Relaxed structures from a DFT study of N on As's site next to a vacancy of As in GaAs (F-43m)

They can include metastable forms and reference structures, such as a clean host or a free molecule. Learned potentials proposed many of the starting structures, and made any amorphous part.

A periodic cell (As126Ga128N, charge +3), relaxed in HSE06:
255
Lattice="-11.367 11.367 11.367 11.367 -11.367 11.367 11.367 11.367 -11.367" pbc="T T T"
Ga 11.363 11.363 -11.359
Ga 11.369 8.529 -8.523
Ga 8.529 11.369 -8.523
As 12.792 7.112 -7.105
As 9.931 9.931 -7.104
As 7.111 12.792 -7.105
Ga 11.376 5.686 -5.688
Ga 8.507 8.508 -5.675
Ga 5.686 11.377 -5.688
Ga 11.359 11.359 -5.685
As 12.79 4.263 -4.264
As 9.948 7.104 -4.27
As 7.104 9.949 -4.27
As 4.263 12.791 -4.264
Ga 8.5 5.698 -2.877
Ga 5.697 8.5 -2.877
Ga 11.369 8.527 -2.85
Ga 8.527 11.37 -2.85
Ga 11.373 2.843 -2.841
Ga 5.717 2.868 -2.842
Ga 2.867 5.717 -2.842
Ga 14.216 5.679 -2.85
Ga 2.843 11.374 -2.841
Ga 5.678 14.217 -2.85
As 9.923 4.264 -1.451
As 4.264 9.923 -1.451
As 1.434 1.434 -1.405
As 12.788 1.418 -1.418
As 18.46 1.428 -1.413
As 4.269 4.269 -1.433
As 15.63 4.262 -1.422
As 7.103 7.104 -1.427
As 12.78 7.093 -1.434
As 9.944 9.944 -1.425
As 1.418 12.788 -1.418
As 7.093 12.78 -1.434
As 4.261 15.63 -1.422
As 1.428 18.46 -1.413
Ga 5.682 0.01 -0.009
Ga 11.37 0 0.001
Ga 17.042 -0.006 0.008
Ga 8.527 2.846 -0.005
Ga 14.211 2.836 -0.003
Ga 2.862 2.863 0.014
Ga 0.01 5.682 -0.008
Ga 5.688 5.688 0.002
Ga 11.355 5.671 -0.018
Ga 2.846 8.528 -0.005
Ga 8.525 8.525 -0.005
Ga 14.23 8.488 -0.034
Ga -0.001 11.371 0.001
Ga 5.671 11.356 -0.018
Ga 2.836 14.211 -0.003
Ga 8.487 14.23 -0.034
Ga -0.006 17.042 0.009
As 1.424 -1.415 1.418
As 12.799 -1.418 1.429
As 18.476 -1.414 1.419
As -1.415 1.424 1.418
As 4.267 1.423 1.421
As 9.946 1.419 1.415
As 15.631 1.424 1.423
As 1.422 4.268 1.421
As 7.103 4.259 1.416
As 12.779 4.256 1.408
As 4.259 7.103 1.416
As 9.938 7.093 1.411
As 15.638 7.091 1.417
As 1.419 9.947 1.415
As 7.093 9.938 1.411
As 12.752 9.915 1.395
As -1.419 12.799 1.429
As 4.255 12.779 1.408
As 9.915 12.753 1.395
As 1.423 15.631 1.423
As 7.091 15.638 1.417
As -1.414 18.477 1.419
Ga 5.673 -2.826 2.83
Ga 17.059 -2.828 2.837
Ga 2.842 0.006 2.842
Ga 8.54 -0.011 2.837
Ga 0.006 2.842 2.842
Ga 5.69 2.838 2.845
Ga 11.365 2.837 2.839
Ga 17.065 2.839 2.832
Ga -2.826 5.674 2.83
Ga 2.838 5.69 2.845
Ga 8.522 5.671 2.843
Ga 14.22 5.654 2.825
Ga -0.012 8.54 2.837
Ga 5.67 8.522 2.843
Ga 11.378 8.46 2.85
Ga 2.837 11.365 2.839
Ga 5.653 14.22 2.825
Ga -2.828 17.059 2.837
Ga 2.839 17.065 2.832
Ga 14.215 0.006 2.851
Ga 8.459 11.378 2.85
Ga 0.006 14.215 2.851
As 9.895 9.896 4.213
As 7.088 -4.242 4.27
As 4.262 -1.414 4.262
As 9.975 -1.442 4.258
As 15.637 -1.416 4.264
As 1.414 1.414 4.263
As 7.114 1.41 4.259
As 12.785 1.423 4.264
As -1.414 4.262 4.262
As 4.255 4.256 4.26
As 9.939 4.252 4.263
As 15.638 4.254 4.262
As -4.242 7.088 4.27
As 1.41 7.115 4.259
As 7.082 7.082 4.254
As 12.788 7.059 4.262
As 4.252 9.939 4.263
As -1.442 9.975 4.259
As 1.423 12.785 4.264
As 7.059 12.788 4.262
As -1.416 15.637 4.264
As 4.253 15.638 4.262
Ga 5.672 -5.674 5.684
Ga 11.399 -5.614 5.669
Ga 2.846 -2.838 5.681
Ga 8.529 -2.829 5.679
Ga 14.219 -2.82 5.699
Ga 5.687 0.002 5.68
Ga 11.365 0.004 5.685
Ga -2.838 2.846 5.681
Ga 2.835 2.836 5.681
Ga 8.518 2.834 5.688
Ga 14.204 2.84 5.686
Ga -5.674 5.673 5.684
Ga 0.001 5.688 5.68
Ga 5.667 5.667 5.692
Ga 11.352 5.654 5.697
Ga -2.83 8.53 5.679
Ga 2.833 8.518 5.688
Ga 8.473 8.474 5.707
Ga 14.202 8.465 5.665
Ga -5.614 11.399 5.669
Ga 0.004 11.365 5.685
Ga 5.654 11.352 5.697
Ga -2.821 14.219 5.699
Ga 2.84 14.204 5.686
Ga 8.465 14.202 5.665
Ga 11.036 11.037 5.981
As 15.646 -4.308 7.034
As -4.309 15.646 7.034
As 7.097 -7.098 7.106
As 9.95 -4.254 7.102
As 4.265 -4.247 7.116
As 1.422 -1.42 7.103
As 7.107 -1.414 7.108
As 12.788 -1.411 7.106
As -1.421 1.422 7.102
As 4.266 1.423 7.102
As 9.939 1.421 7.112
As -4.248 4.265 7.116
As 1.423 4.266 7.102
As 7.098 4.257 7.11
As 12.776 4.251 7.119
As -7.098 7.097 7.106
As -1.414 7.107 7.108
As 4.257 7.099 7.11
As 9.939 7.09 7.111
As 1.42 9.939 7.112
As 7.09 9.939 7.111
As -4.254 9.95 7.102
As -1.411 12.789 7.106
As 4.251 12.776 7.119
Ga 8.535 -5.683 8.516
Ga 5.694 -2.828 8.537
Ga 11.37 -2.829 8.523
Ga 2.854 -0.006 8.512
Ga 8.523 0.001 8.534
Ga 5.672 2.845 8.531
Ga 11.344 2.837 8.549
Ga -0.006 2.855 8.512
Ga -2.829 5.695 8.537
Ga 2.844 5.672 8.531
Ga 8.512 5.668 8.542
Ga 14.204 5.674 8.522
Ga -5.683 8.535 8.516
Ga 0.001 8.523 8.534
Ga 5.668 8.513 8.542
Ga 2.837 11.345 8.549
Ga -2.829 11.371 8.523
Ga 5.674 14.205 8.522
Ga 11.349 8.489 8.559
Ga 8.488 11.349 8.559
As 9.987 -7.107 9.899
As 7.114 -4.262 9.944
As 12.788 -4.258 9.936
As 9.946 -1.416 9.948
As 1.427 1.427 9.924
As -4.262 7.114 9.944
As -1.416 9.947 9.948
As -7.107 9.987 9.899
As -4.259 12.788 9.936
As 4.27 -1.39 9.976
As 7.098 1.438 9.961
As -1.391 4.27 9.976
As 4.263 4.263 9.968
As 9.913 4.256 9.984
As 1.438 7.098 9.961
As 7.101 7.101 9.954
As 4.256 9.913 9.984
As 9.945 9.945 9.95
Ga 8.553 -8.528 11.345
Ga 0.013 0.013 11.316
Ga -8.528 8.554 11.345
Ga 5.699 -5.695 11.355
Ga 8.534 -2.841 11.362
Ga 5.706 0.035 11.405
Ga 2.826 2.826 11.353
Ga 8.481 2.841 11.429
Ga -5.695 5.699 11.355
Ga 0.034 5.707 11.405
Ga 5.69 5.69 11.385
Ga -2.842 8.534 11.362
Ga 2.841 8.481 11.429
Ga 8.519 8.519 11.376
As 7.125 -7.109 12.771
As 9.95 -4.262 12.78
As 7.109 -1.414 12.799
As -7.109 7.125 12.771
As -1.415 7.109 12.799
As -4.263 9.951 12.78
As 4.281 1.557 12.887
As 1.556 4.281 12.887
As 7.035 4.279 12.871
As 4.279 7.036 12.871
Ga 3.147 -0.295 13.915
Ga -0.296 3.148 13.915
Ga 5.722 -2.883 14.196
Ga 8.501 0.047 14.203
Ga -2.884 5.722 14.196
Ga 0.047 8.502 14.203
Ga 5.53 3.106 14.478
Ga 3.106 5.531 14.479
As 7.066 1.516 15.628
As 1.516 7.067 15.628
As 7.083 7.084 15.606
As 4.304 -1.45 15.673
As -1.451 4.304 15.673
N 4.345 4.345 15.665
Ga 5.588 5.589 16.861
Ga 3.401 3.401 17.093
As 4.284 1.491 18.371
As 1.491 4.284 18.371
As 1.458 -1.449 18.486
As -1.449 1.458 18.486
Ga 2.831 0.079 19.867
Ga 0.079 2.831 19.866

A periodic cell (As126Ga128N, charge +1), relaxed in r2SCAN:
255
Lattice="-11.3358 11.3358 11.3358 11.3358 -11.3358 11.3358 11.3358 11.3358 -11.3358" pbc="T T T"
Ga 11.337 8.512 -8.507
As 12.755 7.097 -7.088
As 9.899 9.905 -7.085
As 7.088 12.757 -7.084
Ga 11.344 5.675 -5.672
Ga 16.986 5.683 -5.666
Ga 8.475 8.48 -5.661
Ga 11.32 11.332 -5.663
As 9.919 7.087 -4.256
As 7.081 9.922 -4.256
As 12.752 4.254 -4.249
As 18.383 4.267 -4.238
As 4.255 12.758 -4.245
Ga 8.471 5.679 -2.872
Ga 5.672 8.469 -2.876
Ga 11.341 2.835 -2.828
Ga 16.987 2.831 -2.829
Ga 5.694 2.856 -2.846
Ga 2.852 5.687 -2.848
Ga 14.171 5.67 -2.833
Ga 11.33 8.51 -2.832
Ga 8.496 11.339 -2.828
Ga 5.675 14.174 -2.821
As 4.242 9.893 -1.454
As 12.752 1.412 -1.408
As 4.253 4.251 -1.431
As 9.893 4.253 -1.444
As 15.578 4.251 -1.409
As 7.076 7.078 -1.428
As 12.742 7.084 -1.418
As 9.91 9.918 -1.412
As 7.094 12.753 -1.396
As 4.246 15.596 -1.419
Ga 11.34 -0.008 0.01
Ga 2.839 2.837 -0.007
Ga 8.499 2.837 -0.004
Ga 14.164 2.834 0.008
Ga 5.664 5.666 -0.001
Ga 11.316 5.665 -0.009
Ga 2.832 8.498 -0.01
Ga 8.485 8.5 -0.004
Ga 14.184 8.484 -0.012
Ga 5.647 11.323 -0.024
Ga 11.303 11.359 0.002
Ga 2.83 14.177 -0.002
As 12.761 -1.426 1.431
As 4.25 1.416 1.411
As 9.916 1.414 1.415
As 15.593 1.418 1.414
As 1.414 4.245 1.411
As 7.08 4.249 1.416
As 12.738 4.252 1.415
As 4.237 7.076 1.413
As 9.904 7.081 1.411
As 15.59 7.077 1.421
As 1.412 9.917 1.411
As 7.041 9.899 1.397
As 12.71 9.894 1.402
As 4.242 12.748 1.407
As -1.414 12.767 1.421
As 1.412 15.612 1.396
As 7.077 15.582 1.426
As 9.931 12.737 1.481
Ga 2.834 -0.001 2.831
Ga 8.51 -0.018 2.83
Ga 14.176 0.002 2.839
Ga 19.835 0.001 2.83
Ga -0.002 2.828 2.831
Ga 5.667 2.829 2.835
Ga 11.327 2.835 2.838
Ga 17.012 2.835 2.828
Ga -2.826 5.66 2.827
Ga 2.822 5.665 2.835
Ga 8.491 5.668 2.839
Ga 14.163 5.662 2.837
Ga -0.012 8.511 2.832
Ga 5.646 8.492 2.836
Ga 2.83 11.332 2.831
Ga 8.456 11.304 2.802
Ga 0.009 14.187 2.832
Ga 5.658 14.161 2.838
Ga -2.823 17.017 2.821
Ga 2.832 17.019 2.821
Ga 11.299 8.487 2.857
As 4.255 -1.418 4.249
As 9.942 -1.446 4.245
As 7.09 1.407 4.25
As 9.914 9.959 4.228
As -1.412 15.598 4.249
As 4.24 15.593 4.247
As 15.589 -1.42 4.251
As 1.411 1.41 4.253
As 12.75 1.419 4.253
As -1.414 4.248 4.254
As 4.247 4.25 4.253
As 9.908 4.251 4.256
As 15.59 4.251 4.254
As -4.239 7.077 4.26
As 1.405 7.089 4.253
As 7.084 7.096 4.253
As 12.748 7.084 4.25
As -1.436 9.943 4.252
As 4.239 9.914 4.256
As 1.416 12.751 4.252
As 7.081 12.753 4.251
Ga 2.83 -2.822 5.671
Ga 8.5 -2.837 5.663
Ga 14.164 -2.834 5.668
Ga 5.666 0.002 5.67
Ga 11.327 0 5.665
Ga 17 0.005 5.664
Ga -2.836 2.839 5.675
Ga 2.828 2.832 5.673
Ga 8.489 2.834 5.675
Ga 14.165 2.837 5.677
Ga -5.67 5.672 5.679
Ga 0.002 5.664 5.675
Ga 5.664 5.672 5.675
Ga 11.328 5.668 5.669
Ga -2.822 8.501 5.675
Ga 2.828 8.494 5.679
Ga 8.507 8.528 5.667
Ga 14.127 8.524 5.68
Ga 0.007 11.325 5.68
Ga 5.659 11.341 5.662
Ga -5.611 11.365 5.653
Ga -2.812 14.177 5.682
Ga 2.833 14.167 5.672
Ga 8.466 14.202 5.691
As 15.597 -4.303 7.008
As -4.297 15.602 7.01
As 9.918 -4.255 7.079
As 4.244 -4.229 7.099
As 1.413 -1.408 7.093
As 7.084 -1.413 7.088
As 12.748 -1.414 7.079
As -1.42 1.422 7.096
As 4.249 1.42 7.092
As 9.908 1.419 7.092
As 1.417 4.248 7.097
As -4.24 4.259 7.107
As 7.075 4.255 7.098
As 12.739 4.254 7.095
As -1.41 7.076 7.104
As 4.242 7.077 7.101
As 9.918 7.103 7.073
As -4.246 9.92 7.085
As 1.41 9.891 7.115
As 7.076 9.924 7.081
As -1.406 12.75 7.092
As 4.239 12.739 7.097
Ga 11.342 8.603 8.397
Ga 8.497 -5.668 8.494
Ga 5.67 -2.815 8.52
Ga 11.332 -2.832 8.491
Ga 2.831 0.011 8.514
Ga 8.493 0.002 8.513
Ga 14.163 0.002 8.494
Ga 0.001 2.835 8.52
Ga 5.646 2.844 8.523
Ga 11.314 2.838 8.519
Ga -2.809 5.663 8.542
Ga 2.832 5.655 8.531
Ga 8.5 5.68 8.504
Ga 14.162 5.681 8.498
Ga -5.675 8.508 8.498
Ga 5.662 8.502 8.508
Ga -2.821 11.329 8.505
Ga 2.831 11.311 8.526
Ga 8.524 11.343 8.459
Ga 0.009 8.459 8.554
As -7.108 9.97 9.849
As 9.953 -7.092 9.865
As 12.749 -4.255 9.903
As 7.087 -4.247 9.922
As 9.919 -1.415 9.918
As 1.417 1.42 9.942
As 7.073 1.433 9.941
As 12.749 1.421 9.918
As 9.887 4.259 9.945
As -4.251 7.089 9.923
As 7.08 7.087 9.923
As 12.739 7.147 9.854
As -1.412 9.906 9.933
As 9.925 9.936 9.892
As -4.251 12.75 9.907
As 7.096 12.751 9.893
As 4.254 -1.382 9.956
As -1.379 4.241 9.985
As 4.232 4.242 9.968
As 1.414 7.012 10.003
As 4.242 9.881 9.958
Ga 8.523 -8.506 11.302
Ga 5.675 -5.674 11.332
Ga 11.338 -5.679 11.32
Ga 8.508 -2.833 11.334
Ga 11.334 0.004 11.333
Ga -5.67 5.671 11.338
Ga 11.337 5.706 11.3
Ga -8.508 8.533 11.294
Ga -2.823 8.484 11.348
Ga 8.507 8.512 11.319
Ga -5.681 11.336 11.315
Ga 5.674 11.334 11.325
Ga 5.679 0.034 11.394
Ga -2.816 2.829 11.378
Ga 2.791 2.838 11.401
Ga 8.459 2.844 11.392
Ga 5.667 5.679 11.353
Ga 2.831 8.44 11.399
Ga 0.06 5.563 11.508
As 9.921 -9.919 12.742
As 7.102 -7.091 12.736
As 9.923 -4.255 12.746
As -7.093 7.107 12.729
As 9.925 7.1 12.739
As -9.919 9.929 12.739
As -4.254 9.914 12.741
As 7.087 9.921 12.744
As 7.094 -1.41 12.768
As 7.014 4.267 12.833
As 4.247 6.997 12.843
As -1.403 7.058 12.785
As 4.261 1.531 12.869
As 1.454 4.058 13.049
Ga 3.016 -0.204 13.98
Ga 5.69 -2.854 14.162
Ga 8.481 0.049 14.169
Ga -2.814 5.625 14.184
Ga -5.664 8.495 14.164
Ga 0.05 8.454 14.177
Ga 5.666 8.501 14.158
Ga 5.504 3.08 14.43
Ga 3.046 5.441 14.398
Ga 0.065 2.446 14.547
As 4.277 -1.428 15.624
As 7.051 1.507 15.588
As -1.392 4.191 15.606
N 4.324 4.31 15.618
As 1.5 7.015 15.589
As -4.244 7.069 15.585
As 7.054 7.054 15.564
Ga 0.045 0.348 16.607
Ga 5.547 5.547 16.805
Ga 3.331 3.337 17.003
Ga -0.009 5.684 16.971
As 1.351 -1.235 18.22
As -1.396 1.427 18.341
As 4.268 1.489 18.317
As 1.481 4.266 18.321
As 4.236 -4.233 18.413
Ga 2.782 0.049 19.736
Ga 0.034 2.805 19.764
As 1.425 1.43 21.232
Ga 0.002 0.008 22.654

A periodic cell (As126Ga128N, charge +1), relaxed in HSE06:
255
Lattice="-11.367 11.367 11.367 11.367 -11.367 11.367 11.367 11.367 -11.367" pbc="T T T"
Ga 8.533 11.371 -8.53
As 12.79 7.109 -7.103
As 9.93 9.929 -7.104
As 7.114 12.793 -7.107
Ga 8.502 8.501 -5.676
Ga 5.688 11.377 -5.688
Ga 11.361 11.353 -5.678
Ga 5.697 17.034 -5.681
As 12.791 4.268 -4.256
As 9.947 7.102 -4.268
As 7.104 9.948 -4.268
As 4.263 12.789 -4.261
As 4.277 18.436 -4.249
Ga 5.703 2.862 -2.853
Ga 2.862 5.715 -2.851
Ga 8.49 5.69 -2.884
Ga 5.692 8.496 -2.88
Ga 14.211 5.692 -2.828
Ga 11.368 8.521 -2.836
Ga 2.84 11.374 -2.835
Ga 8.532 11.363 -2.84
Ga 5.683 14.212 -2.841
Ga 2.836 17.036 -2.836
As 9.918 4.256 -1.458
As 4.261 4.267 -1.435
As 15.637 4.26 -1.422
As 7.095 7.097 -1.432
As 12.786 7.115 -1.401
As 4.263 9.922 -1.447
As 9.943 9.939 -1.416
As 1.413 12.789 -1.411
As 7.1 12.779 -1.423
As 4.261 15.623 -1.413
Ga 11.369 0 -0.002
Ga 2.843 2.85 -0.007
Ga 8.52 2.842 -0.009
Ga 14.214 2.84 -0.002
Ga 5.68 5.681 0
Ga 11.352 5.664 -0.025
Ga 2.843 8.525 -0.002
Ga 8.521 8.511 -0.004
Ga 5.678 11.349 -0.009
Ga 11.389 11.336 0.001
Ga -0.011 11.373 0.011
Ga 2.839 14.205 0.009
Ga 8.503 14.224 -0.013
As 7.098 -1.415 1.414
As 12.801 -1.416 1.426
As 4.255 1.42 1.415
As 9.943 1.418 1.416
As 15.653 1.418 1.4
As 1.418 4.264 1.415
As 7.093 4.25 1.417
As 12.78 4.256 1.412
As 4.258 7.101 1.421
As 9.923 7.061 1.4
As 15.623 7.099 1.431
As 1.415 9.946 1.42
As 7.099 9.933 1.415
As 9.916 12.745 1.403
As -1.433 12.799 1.436
As 4.262 12.775 1.419
As 1.419 15.637 1.418
As 7.095 15.634 1.425
As 12.767 9.958 1.484
Ga 5.673 -2.832 2.835
Ga 17.061 -2.828 2.829
Ga 2.834 0.001 2.839
Ga 8.533 -0.01 2.84
Ga 14.224 0.011 2.841
Ga -0.003 2.844 2.839
Ga 5.678 2.831 2.843
Ga 11.362 2.84 2.84
Ga 17.063 2.842 2.829
Ga 2.834 5.685 2.844
Ga 8.512 5.663 2.845
Ga 14.197 5.676 2.847
Ga -0.02 8.536 2.838
Ga 5.681 8.516 2.847
Ga 11.331 8.479 2.81
Ga 2.84 11.361 2.847
Ga 0 14.217 2.848
Ga 5.675 14.205 2.845
Ga 2.841 17.06 2.836
Ga -0.001 19.892 2.838
Ga 8.507 11.332 2.867
As 9.982 9.94 4.239
As 7.093 -4.248 4.273
As 4.258 -1.416 4.266
As 9.969 -1.439 4.265
As 15.639 -1.414 4.261
As 1.411 1.417 4.265
As 7.107 1.411 4.265
As 12.784 1.421 4.265
As -1.424 4.269 4.261
As 4.259 4.261 4.265
As 9.939 4.252 4.269
As 15.634 4.254 4.26
As 1.409 7.111 4.262
As 7.113 7.104 4.266
As 12.785 7.102 4.263
As 4.26 9.937 4.268
As -1.452 9.972 4.258
As 1.421 12.788 4.266
As 7.101 12.784 4.263
As -1.426 15.634 4.263
As 4.26 15.635 4.266
Ga 5.685 -5.684 5.695
Ga 11.396 -5.623 5.669
Ga 2.845 -2.842 5.691
Ga 8.523 -2.828 5.692
Ga 14.214 -2.818 5.699
Ga 5.678 0.003 5.691
Ga 11.354 0.009 5.697
Ga -2.832 2.84 5.687
Ga 2.838 2.837 5.689
Ga 8.516 2.837 5.696
Ga 14.204 2.842 5.689
Ga 0 5.683 5.686
Ga 5.685 5.681 5.691
Ga 11.37 5.676 5.679
Ga -2.847 8.525 5.68
Ga 2.84 8.514 5.692
Ga 8.547 8.531 5.683
Ga 14.239 8.49 5.707
Ga -0.002 11.36 5.682
Ga 5.681 11.361 5.686
Ga -2.844 14.205 5.685
Ga 2.843 14.205 5.693
Ga 8.545 14.166 5.697
Ga 0.004 17.048 5.679
As 15.643 -4.308 7.029
As -4.319 15.643 7.026
As 9.946 -4.256 7.106
As 4.269 -4.249 7.127
As 1.423 -1.422 7.116
As 7.094 -1.412 7.124
As 12.782 -1.409 7.112
As -1.414 1.419 7.113
As 4.258 1.422 7.118
As 9.916 1.416 7.136
As -4.243 4.258 7.119
As 1.422 4.263 7.113
As 7.094 4.255 7.121
As 12.771 4.252 7.118
As -1.419 7.106 7.109
As 4.264 7.096 7.118
As 9.949 7.097 7.101
As -4.269 9.948 7.098
As 1.421 9.938 7.112
As 7.12 9.947 7.094
As -1.42 12.785 7.099
As 4.263 12.776 7.116
Ga 8.626 11.377 8.419
Ga 8.529 -5.688 8.522
Ga 11.358 -2.826 8.53
Ga 2.841 0.002 8.544
Ga 0.008 2.841 8.538
Ga -2.825 5.688 8.544
Ga 2.85 5.663 8.548
Ga 8.523 5.679 8.532
Ga -5.686 8.523 8.517
Ga 0.001 8.519 8.537
Ga 5.693 8.526 8.528
Ga 11.372 8.549 8.483
Ga 2.844 11.347 8.544
Ga -2.842 11.365 8.515
Ga 0 14.204 8.518
Ga 5.694 14.203 8.522
Ga 5.676 -2.815 8.566
Ga 8.479 0.011 8.579
Ga 5.668 2.842 8.555
Ga 11.339 2.84 8.551
As 9.995 -7.126 9.876
As 12.783 -4.259 9.936
As 12.783 7.118 9.921
As -1.421 9.948 9.946
As -7.114 9.983 9.892
As 9.962 9.954 9.918
As -4.267 12.786 9.932
As 1.423 12.786 9.946
As 7.165 12.775 9.881
As 7.106 -4.261 9.951
As 4.25 -1.38 10.014
As 9.93 -1.414 9.962
As 1.422 1.423 9.97
As 7.028 1.419 10.032
As 4.251 4.245 9.997
As -1.387 4.267 9.984
As 9.905 4.255 9.986
As -4.26 7.109 9.95
As 1.436 7.094 9.969
As 7.104 7.101 9.951
As 4.268 9.915 9.975
Ga 8.554 -8.529 11.325
Ga 11.365 -5.694 11.347
Ga -8.531 8.548 11.334
Ga 5.719 11.37 11.331
Ga 5.684 -5.683 11.37
Ga 2.834 -2.822 11.409
Ga 8.504 -2.828 11.381
Ga 2.844 2.799 11.432
Ga 8.46 2.841 11.432
Ga -5.692 5.693 11.364
Ga 0.034 5.698 11.424
Ga 5.692 5.684 11.386
Ga 11.363 5.691 11.356
Ga -2.843 8.533 11.366
Ga 2.85 8.483 11.425
Ga 8.534 8.533 11.35
Ga -5.696 11.371 11.352
Ga 5.573 0.064 11.543
As 9.954 -9.944 12.774
As 7.124 -7.11 12.764
As 9.939 -4.264 12.777
As 7.073 -1.404 12.821
As -7.113 7.123 12.772
As -1.416 7.115 12.804
As 9.945 7.108 12.779
As -9.949 9.95 12.777
As 7.118 9.954 12.775
As 1.537 4.278 12.903
As 7.012 4.26 12.882
As 4.276 7.033 12.871
As 4.064 1.46 13.09
Ga -0.222 3.044 14.001
Ga 8.516 -5.677 14.203
Ga 5.638 -2.819 14.225
Ga 8.475 0.053 14.217
Ga -2.866 5.709 14.202
Ga 8.523 5.684 14.197
Ga 0.047 8.505 14.208
Ga 5.449 3.059 14.443
Ga 3.09 5.519 14.476
Ga 2.447 0.059 14.586
As 7.086 -4.253 15.629
As 7.03 1.508 15.632
As 1.511 7.072 15.631
As 7.072 7.076 15.606
As 4.199 -1.393 15.65
As -1.437 4.293 15.669
N 4.32 4.341 15.666
Ga 0.345 0.037 16.652
Ga 5.561 5.565 16.847
Ga 5.697 -0.007 17.017
Ga 3.357 3.357 17.062
As -1.238 1.355 18.267
As 1.43 -1.399 18.393
As 4.278 1.489 18.373
As 1.492 4.286 18.37
As -4.246 4.25 18.465
Ga 2.81 0.038 19.819
Ga 0.047 2.791 19.79
As 1.432 1.432 21.29
Ga 0.006 0.003 22.716
